Relaxed crystal structures

Y2In2S (R-3m), relaxed in r2SCAN:
{"group": "R-3m", "cell": {"a": 3.738, "c": 32.902}, "sites": [["Y", "6c", 0, 0, 0.2836], ["In", "6c", 0, 0, 0.4572], ["S", "3a", 0, 0, 0]]}

Y2In2Se (R-3m), relaxed in r2SCAN:
{"group": "R-3m", "cell": {"a": 3.805, "c": 33.491}, "sites": [["Y", "6c", 0, 0, 0.2799], ["In", "6c", 0, 0, 0.4579], ["Se", "3a", 0, 0, 0]]}

Sc2In2Se (R-3m), relaxed in r2SCAN:
{"group": "R-3m", "cell": {"a": 3.596, "c": 32.136}, "sites": [["Sc", "6c", 0, 0, 0.2818], ["In", "6c", 0, 0, 0.456], ["Se", "3a", 0, 0, 0]]}

Sc2Ga2S (R-3m), relaxed in r2SCAN:
{"group": "R-3m", "cell": {"a": 3.451, "c": 29.372}, "sites": [["Sc", "6c", 0, 0, 0.2801], ["Ga", "6c", 0, 0, 0.4582], ["S", "3a", 0, 0, 0]]}

Y2In2Te (R-3m), relaxed in r2SCAN:
{"group": "R-3m", "cell": {"a": 3.93, "c": 34.415}, "sites": [["Y", "6c", 0, 0, 0.2743], ["In", "6c", 0, 0, 0.459], ["Te", "3a", 0, 0, 0]]}

Sc2In2Se (R-3m), relaxed in PBEsol:
{"group": "R-3m", "cell": {"a": 3.539, "c": 32.003}, "sites": [["Sc", "6c", 0, 0, 0.282], ["In", "6c", 0, 0, 0.456], ["Se", "3a", 0, 0, 0]]}
